Relaxed structures from a DFT study of these cases:
- interstitial Zr in CoSi2 (Fm-3m)
- off-center Zr on Co's site in CoSi2 (Fm-3m)
- Zr on Si's site in CoSi2 (Fm-3m)

They can include metastable forms and reference structures, such as a clean host or a free molecule. Learned potentials proposed many of the starting structures, and made any amorphous part.

A periodic cell (Co64Si128Zr), relaxed in r2SCAN:
193
Lattice="0 10.632 10.632 10.632 0 10.632 10.632 10.632 0" pbc="T T T"
Co 2.658 2.658 0.013
Si 1.189 1.189 1.189
Si 4.127 4.127 1.189
Si 6.66 6.66 1.331
Si 9.288 9.288 1.331
Co 2.658 0.013 2.658
Co 0.013 2.658 2.658
Zr 2.658 2.658 2.658
Co 5.303 2.658 2.658
Co 2.658 5.303 2.658
Co 7.976 5.317 2.658
Co 5.317 7.976 2.658
Co 10.631 7.972 2.658
Co 7.972 10.631 2.658
Si 6.673 3.993 3.993
Si 9.303 6.645 3.988
Si 3.993 6.673 3.993
Si 6.66 6.66 3.984
Si 6.645 9.303 3.988
Si 9.288 9.288 3.984
Si 11.955 9.275 3.993
Si 9.275 11.955 3.993
Si 4.127 1.189 4.127
Si 1.189 4.127 4.127
Si 4.127 4.127 4.127
Si 11.821 11.821 4.127
Co 2.658 2.658 5.303
Co 7.976 2.658 5.317
Co 10.632 5.316 5.316
Co 2.658 7.976 5.317
Co 7.974 7.974 5.318
Co 13.29 7.972 5.317
Co 5.316 10.632 5.316
Co 7.972 13.29 5.317
Co 5.365 5.365 5.365
Co 10.583 10.583 5.365
Si 9.303 3.988 6.645
Si 9.305 6.642 6.642
Si 11.96 6.645 6.645
Si 3.988 9.303 6.645
Si 6.642 9.305 6.642
Si 6.645 11.96 6.645
Si 6.66 1.331 6.66
Si 3.993 3.993 6.673
Si 6.66 3.984 6.66
Si 1.331 6.66 6.66
Si 3.984 6.66 6.66
Si 6.668 6.668 6.668
Si 9.28 9.28 6.668
Si 11.963 9.288 6.66
Si 14.616 9.288 6.66
Si 9.288 11.963 6.66
Si 11.955 11.955 6.673
Si 14.625 11.955 6.673
Si 9.288 14.616 6.66
Si 11.955 14.625 6.673
Co 5.317 2.658 7.976
Co 10.631 2.658 7.972
Co 2.658 5.317 7.976
Co 7.974 5.318 7.974
Co 13.29 5.317 7.972
Co 5.318 7.974 7.974
Co 10.63 7.974 7.974
Co 2.658 10.631 7.972
Co 7.974 10.63 7.974
Co 13.29 10.631 7.976
Co 5.317 13.29 7.972
Co 10.631 13.29 7.976
Si 9.288 1.331 9.288
Si 6.645 3.988 9.303
Si 9.288 3.984 9.288
Si 11.955 3.993 9.275
Si 3.988 6.645 9.303
Si 6.642 6.642 9.305
Si 9.28 6.668 9.28
Si 11.963 6.66 9.288
Si 14.616 6.66 9.288
Si 1.331 9.288 9.288
Si 3.984 9.288 9.288
Si 6.668 9.28 9.28
Si 9.305 9.305 9.305
Si 11.96 9.303 9.303
Si 14.62 9.303 9.303
Si 17.274 9.305 9.305
Si 3.993 11.955 9.275
Si 6.66 11.963 9.288
Si 9.303 11.96 9.303
Si 11.962 11.962 9.31
Si 14.618 11.962 9.31
Si 17.276 11.96 9.303
Si 6.66 14.616 9.288
Si 9.303 14.62 9.303
Si 11.962 14.618 9.31
Si 14.618 14.618 9.31
Si 9.305 17.274 9.305
Si 11.96 17.276 9.303
Co 7.972 2.658 10.631
Co 5.316 5.316 10.632
Co 10.583 5.365 10.583
Co 2.658 7.972 10.631
Co 7.974 7.974 10.63
Co 13.29 7.976 10.631
Co 5.365 10.583 10.583
Co 10.632 10.632 10.632
Co 15.948 10.632 10.632
Co 7.976 13.29 10.631
Co 13.29 13.29 10.635
Co 10.632 15.948 10.632
Si 11.821 4.127 11.821
Si 4.127 11.821 11.821
Si 9.275 3.993 11.955
Si 6.645 6.645 11.96
Si 9.288 6.66 11.963
Si 11.955 6.673 11.955
Si 14.625 6.673 11.955
Si 3.993 9.275 11.955
Si 6.66 9.288 11.963
Si 9.303 9.303 11.96
Si 11.962 9.31 11.962
Si 14.618 9.31 11.962
Si 17.276 9.303 11.96
Si 6.673 11.955 11.955
Si 9.31 11.962 11.962
Si 11.961 11.961 11.961
Si 14.619 11.961 11.961
Si 17.27 11.962 11.962
Si 19.907 11.955 11.955
Si 6.673 14.625 11.955
Si 9.31 14.618 11.962
Si 11.961 14.619 11.961
Si 14.619 14.619 11.961
Si 17.27 14.618 11.962
Si 9.303 17.276 11.96
Si 11.962 17.27 11.962
Si 14.618 17.27 11.962
Si 11.955 19.907 11.955
Co 7.972 5.317 13.29
Co 5.317 7.972 13.29
Co 10.631 7.976 13.29
Co 7.976 10.631 13.29
Co 13.29 10.635 13.29
Co 10.635 13.29 13.29
Co 15.945 13.29 13.29
Co 13.29 15.945 13.29
Si 9.288 6.66 14.616
Si 11.955 6.673 14.625
Si 6.66 9.288 14.616
Si 9.303 9.303 14.62
Si 11.962 9.31 14.618
Si 14.618 9.31 14.618
Si 6.673 11.955 14.625
Si 9.31 11.962 14.618
Si 11.961 11.961 14.619
Si 14.619 11.961 14.619
Si 17.27 11.962 14.618
Si 9.31 14.618 14.618
Si 11.961 14.619 14.619
Si 14.619 14.619 14.619
Si 17.27 14.618 14.618
Si 19.907 14.625 14.625
Si 11.962 17.27 14.618
Si 14.618 17.27 14.618
Si 17.276 17.276 14.62
Si 14.625 19.907 14.625
Co 10.632 10.632 15.948
Co 13.29 13.29 15.945
Co 15.948 15.948 15.948
Co 21.215 15.997 15.997
Co 18.606 18.606 15.95
Co 15.997 21.215 15.997
Si 9.305 9.305 17.274
Si 11.96 9.303 17.276
Si 9.303 11.96 17.276
Si 11.962 11.962 17.27
Si 14.618 11.962 17.27
Si 11.962 14.618 17.27
Si 14.618 14.618 17.27
Si 17.276 14.62 17.276
Si 14.62 17.276 17.276
Si 17.274 17.274 17.274
Si 19.911 17.3 17.3
Si 17.3 19.911 17.3
Co 18.606 15.95 18.606
Co 15.95 18.606 18.606
Co 21.262 18.606 18.606
Co 18.606 21.262 18.606
Si 11.955 11.955 19.907
Si 14.625 14.625 19.907
Si 17.3 17.3 19.911
Si 19.911 19.911 19.911
Co 15.997 15.997 21.215
Co 21.215 21.215 21.215
Co 18.606 18.606 21.262

A periodic cell (Co63Si128Zr), relaxed in r2SCAN:
192
Lattice="0 10.632 10.632 10.632 0 10.632 10.632 10.632 0" pbc="T T T"
Si 4.002 3.978 1.313
Si 6.663 6.679 1.308
Si 9.297 9.445 1.335
Si 1.712 1.482 1.712
Co 7.994 5.358 2.638
Co 10.632 8.069 2.628
Co 10.632 13.214 2.647
Co 2.651 5.287 2.651
Co 5.297 7.948 2.654
Co 7.847 10.603 2.785
Si 4.042 1.38 4.042
Si 1.313 3.978 4.002
Si 3.992 3.984 3.992
Si 6.66 4.021 3.972
Si 3.978 6.623 3.978
Si 6.645 6.635 3.987
Si 9.324 6.679 3.969
Si 6.593 9.227 4.039
Si 9.281 9.307 4.021
Si 11.983 9.307 4.021
Si 9.282 11.94 4.112
Si 11.981 11.94 4.112
Co 5.316 5.317 5.316
Co 2.654 7.948 5.297
Co 7.978 7.948 5.335
Co 5.316 10.625 5.316
Co 7.975 13.312 5.348
Co 13.289 13.312 5.348
Co 10.632 15.956 5.329
Co 10.632 10.615 5.356
Si 6.59 1.38 6.59
Si 6.64 3.984 6.64
Si 9.319 3.978 6.63
Si 3.987 6.635 6.645
Si 4.039 9.227 6.593
Si 3.972 4.021 6.66
Si 6.653 6.623 6.653
Si 9.308 6.628 6.656
Si 11.956 6.628 6.656
Si 1.308 6.679 6.663
Si 6.656 9.297 6.656
Si 9.301 9.282 6.665
Si 11.963 9.282 6.665
Si 14.608 9.297 6.656
Si 6.656 11.958 6.656
Si 9.304 11.972 6.683
Si 11.96 11.972 6.683
Si 14.608 11.958 6.656
Si 9.304 14.641 6.668
Si 11.96 14.641 6.668
Co 2.785 10.603 7.847
Co 7.981 5.287 7.981
Co 2.638 5.358 7.994
Co 5.335 7.948 7.978
Co 10.632 7.956 7.986
Co 7.982 10.627 7.982
Co 13.282 10.627 7.982
Co 5.348 13.312 7.975
Co 10.632 13.307 7.99
Co 15.916 13.312 7.975
Si 8.92 1.482 8.92
Si 6.63 3.978 9.319
Si 9.305 3.993 9.305
Si 11.958 3.993 9.305
Si 6.656 6.628 9.308
Si 9.304 6.635 9.304
Si 11.96 6.635 9.304
Si 14.608 6.628 9.308
Si 3.969 6.679 9.324
Si 4.021 9.307 9.281
Si 6.665 9.282 9.301
Si 9.308 9.296 9.308
Si 11.956 9.296 9.308
Si 14.599 9.282 9.301
Si 17.243 9.307 9.281
Si 1.335 9.445 9.297
Si 4.112 11.94 9.282
Si 17.152 11.94 9.282
Si 6.683 11.972 9.304
Si 9.31 11.966 9.31
Si 11.954 11.966 9.31
Si 14.58 11.972 9.304
Si 6.668 14.641 9.304
Si 14.596 14.641 9.304
Si 9.314 14.65 9.314
Si 11.95 14.65 9.314
Si 9.309 17.335 9.309
Si 11.954 17.335 9.309
Zr 10.632 0.994 10.632
Co 10.632 5.299 10.632
Co 7.986 7.956 10.632
Co 13.278 7.956 10.632
Co 2.628 8.069 10.632
Co 18.636 8.069 10.632
Co 5.356 10.615 10.632
Co 10.632 10.631 10.632
Co 15.908 10.615 10.632
Co 2.647 13.214 10.632
Co 18.617 13.214 10.632
Co 7.99 13.307 10.632
Co 13.274 13.307 10.632
Co 5.329 15.956 10.632
Co 10.632 16 10.632
Co 15.935 15.956 10.632
Si 17.262 14.61 11.945
Si 14.601 17.311 11.939
Si 9.305 3.993 11.958
Si 11.958 3.993 11.958
Si 6.656 6.628 11.956
Si 9.304 6.635 11.96
Si 11.96 6.635 11.96
Si 14.608 6.628 11.956
Si 4.021 9.307 11.983
Si 6.665 9.282 11.963
Si 9.308 9.296 11.956
Si 11.956 9.296 11.956
Si 14.599 9.282 11.963
Si 17.243 9.307 11.983
Si 4.112 11.94 11.981
Si 17.152 11.94 11.981
Si 6.683 11.972 11.96
Si 9.31 11.966 11.954
Si 11.954 11.966 11.954
Si 14.58 11.972 11.96
Si 6.668 14.641 11.96
Si 14.596 14.641 11.96
Si 9.314 14.65 11.95
Si 11.95 14.65 11.95
Si 9.309 17.335 11.954
Si 11.954 17.335 11.954
Si 11.967 20.077 11.967
Si 19.552 12.114 12.344
Co 10.632 7.956 13.278
Co 7.982 10.627 13.282
Co 13.282 10.627 13.282
Co 5.348 13.312 13.289
Co 10.632 13.307 13.274
Co 15.916 13.312 13.289
Co 18.613 15.919 13.283
Co 13.27 15.99 13.27
Co 15.967 18.58 13.286
Co 13.417 21.235 13.417
Si 9.308 6.628 14.608
Si 11.956 6.628 14.608
Si 6.656 9.297 14.608
Si 9.301 9.282 14.599
Si 11.963 9.282 14.599
Si 14.608 9.297 14.608
Si 6.656 11.958 14.608
Si 9.304 11.972 14.58
Si 11.96 11.972 14.58
Si 14.608 11.958 14.608
Si 9.304 14.641 14.596
Si 11.96 14.641 14.596
Si 17.272 14.616 14.624
Si 19.951 14.61 14.634
Si 14.604 14.653 14.604
Si 11.939 17.311 14.601
Si 14.619 17.267 14.619
Si 17.285 17.255 14.61
Si 17.222 12.012 14.674
Si 14.671 19.859 14.671
Co 10.632 10.615 15.908
Co 7.975 13.312 15.916
Co 13.289 13.312 15.916
Co 15.948 15.949 15.948
Co 10.632 15.956 15.935
Co 18.61 18.58 15.929
Co 15.948 21.257 15.948
Co 13.286 18.58 15.967
Si 9.281 9.307 17.243
Si 11.983 9.307 17.243
Si 9.282 11.94 17.152
Si 11.981 11.94 17.152
Si 14.674 12.012 17.222
Si 17.225 19.859 17.225
Si 11.945 14.61 17.262
Si 14.624 14.616 17.272
Si 17.292 14.653 17.292
Si 14.61 17.255 17.285
Si 17.277 17.267 17.277
Si 19.956 17.311 17.295
Co 18.479 21.235 18.479
Co 10.632 8.069 18.636
Co 10.632 13.214 18.617
Co 13.283 15.919 18.613
Co 18.626 15.99 18.626
Co 15.929 18.58 18.61
Si 12.344 12.114 19.552
Si 19.929 20.077 19.929
Si 14.634 14.61 19.951
Si 17.295 17.311 19.956

A periodic cell (Co64Si127Zr), relaxed in r2SCAN:
192
Lattice="0 10.632 10.632 10.632 0 10.632 10.632 10.632 0" pbc="T T T"
Co 5.325 5.325 0.001
Co 7.965 7.965 0.001
Zr 1.329 1.329 1.329
Si 3.998 3.998 1.34
Si 6.645 6.645 1.337
Si 9.292 9.292 1.34
Co 5.338 2.672 2.672
Co 2.672 5.338 2.672
Co 10.618 7.952 2.672
Co 7.952 10.618 2.672
Si 3.998 1.34 3.998
Si 1.34 3.998 3.998
Si 3.991 3.991 3.991
Si 6.653 3.996 3.996
Si 6.645 6.645 3.983
Si 9.294 6.637 3.996
Si 3.996 6.653 3.996
Si 6.637 9.294 3.996
Si 9.299 9.299 3.991
Si 11.95 9.292 3.998
Si 9.292 11.95 3.998
Si 11.961 11.961 4.082
Co 5.325 0.001 5.325
Co 2.672 2.672 5.338
Co 0.001 5.325 5.325
Co 5.321 5.321 5.321
Co 7.969 7.969 5.321
Co 13.289 7.965 5.325
Co 10.618 10.618 5.338
Co 7.965 13.289 5.325
Si 6.645 1.337 6.645
Si 6.645 3.983 6.645
Si 9.294 3.996 6.637
Si 1.337 6.645 6.645
Si 3.983 6.645 6.645
Si 6.645 6.645 6.645
Si 9.307 6.645 6.645
Si 11.953 6.645 6.645
Si 3.996 9.294 6.637
Si 6.645 9.307 6.645
Si 6.645 11.953 6.645
Si 3.996 3.996 6.653
Si 9.294 9.294 6.653
Si 11.962 9.298 6.653
Si 14.619 9.303 6.652
Si 9.298 11.962 6.653
Si 11.961 11.961 6.657
Si 14.624 11.96 6.653
Si 9.303 14.619 6.652
Si 11.96 14.624 6.653
Co 7.965 0.001 7.965
Co 10.618 2.672 7.952
Co 7.969 5.321 7.969
Co 13.289 5.325 7.965
Co 0.001 7.965 7.965
Co 5.321 7.969 7.969
Co 10.631 7.976 7.976
Co 15.947 7.975 7.975
Co 2.672 10.618 7.952
Co 7.976 10.631 7.976
Co 13.29 10.632 7.974
Co 5.325 13.289 7.965
Co 10.632 13.29 7.974
Co 15.946 13.291 7.976
Co 7.975 15.947 7.975
Co 13.291 15.946 7.976
Si 9.292 1.34 9.292
Si 6.637 3.996 9.294
Si 9.299 3.991 9.299
Si 11.95 3.998 9.292
Si 3.996 6.637 9.294
Si 6.645 6.645 9.307
Si 9.294 6.653 9.294
Si 11.962 6.653 9.298
Si 14.619 6.652 9.303
Si 1.34 9.292 9.292
Si 3.991 9.299 9.299
Si 6.653 9.294 9.294
Si 9.304 9.304 9.304
Si 11.961 9.304 9.304
Si 14.616 9.306 9.306
Si 17.27 9.303 9.303
Si 3.998 11.95 9.292
Si 6.653 11.962 9.298
Si 9.304 11.961 9.304
Si 11.961 11.961 9.306
Si 14.617 11.961 9.304
Si 17.268 11.96 9.298
Si 6.652 14.619 9.303
Si 9.306 14.616 9.306
Si 11.961 14.617 9.304
Si 14.617 14.617 9.304
Si 9.303 17.27 9.303
Si 11.96 17.268 9.298
Co 7.952 2.672 10.618
Co 10.618 5.338 10.618
Co 2.672 7.952 10.618
Co 7.976 7.976 10.631
Co 13.29 7.974 10.632
Co 5.338 10.618 10.618
Co 10.633 10.633 10.633
Co 15.948 10.632 10.632
Co 7.974 13.29 10.632
Co 13.289 13.289 10.633
Co 10.632 15.948 10.632
Co 15.946 15.946 10.631
Si 9.292 3.998 11.95
Si 11.961 4.082 11.961
Si 6.645 6.645 11.953
Si 9.298 6.653 11.962
Si 11.961 6.657 11.961
Si 14.624 6.653 11.96
Si 3.998 9.292 11.95
Si 6.653 9.298 11.962
Si 9.304 9.304 11.961
Si 11.961 9.306 11.961
Si 14.617 9.304 11.961
Si 17.268 9.298 11.96
Si 4.082 11.961 11.961
Si 6.657 11.961 11.961
Si 9.306 11.961 11.961
Si 11.961 11.961 11.961
Si 14.616 11.961 11.961
Si 17.265 11.961 11.961
Si 19.839 11.961 11.961
Si 6.653 14.624 11.96
Si 9.304 14.617 11.961
Si 11.961 14.616 11.961
Si 14.617 14.617 11.961
Si 17.268 14.624 11.962
Si 9.298 17.268 11.96
Si 11.961 17.265 11.961
Si 14.624 17.268 11.962
Si 11.961 19.839 11.961
Co 7.965 5.325 13.289
Co 5.325 7.965 13.289
Co 10.632 7.974 13.29
Co 15.946 7.976 13.291
Co 7.974 10.632 13.29
Co 13.289 10.633 13.289
Co 10.633 13.289 13.289
Co 15.948 13.29 13.29
Co 7.976 15.946 13.291
Co 13.29 15.948 13.29
Co 21.199 13.355 13.355
Co 13.355 21.199 13.355
Si 9.303 6.652 14.619
Si 11.96 6.653 14.624
Si 6.652 9.303 14.619
Si 9.306 9.306 14.616
Si 11.961 9.304 14.617
Si 14.617 9.304 14.617
Si 6.653 11.96 14.624
Si 9.304 11.961 14.617
Si 11.961 11.961 14.616
Si 14.617 11.961 14.617
Si 17.268 11.962 14.624
Si 9.304 14.617 14.617
Si 11.961 14.617 14.617
Si 14.616 14.616 14.616
Si 17.27 14.619 14.619
Si 11.962 17.268 14.624
Si 14.619 17.27 14.619
Si 17.277 17.277 14.626
Si 19.885 14.669 14.669
Si 14.669 19.885 14.669
Co 7.975 7.975 15.947
Co 13.291 7.976 15.946
Co 10.632 10.632 15.948
Co 15.946 10.631 15.946
Co 7.976 13.291 15.946
Co 13.29 13.29 15.948
Co 10.631 15.946 15.946
Co 15.947 15.947 15.947
Si 9.303 9.303 17.27
Si 11.96 9.298 17.268
Si 9.298 11.96 17.268
Si 11.961 11.961 17.265
Si 14.624 11.962 17.268
Si 11.962 14.624 17.268
Si 14.619 14.619 17.27
Si 17.277 14.626 17.277
Si 14.626 17.277 17.277
Si 17.277 17.277 17.277
Si 19.928 17.277 17.277
Si 17.277 19.928 17.277
Si 11.961 11.961 19.839
Si 14.669 14.669 19.885
Si 17.277 17.277 19.928
Si 19.885 19.885 19.885
Co 13.355 13.355 21.199
Co 21.199 21.199 21.199
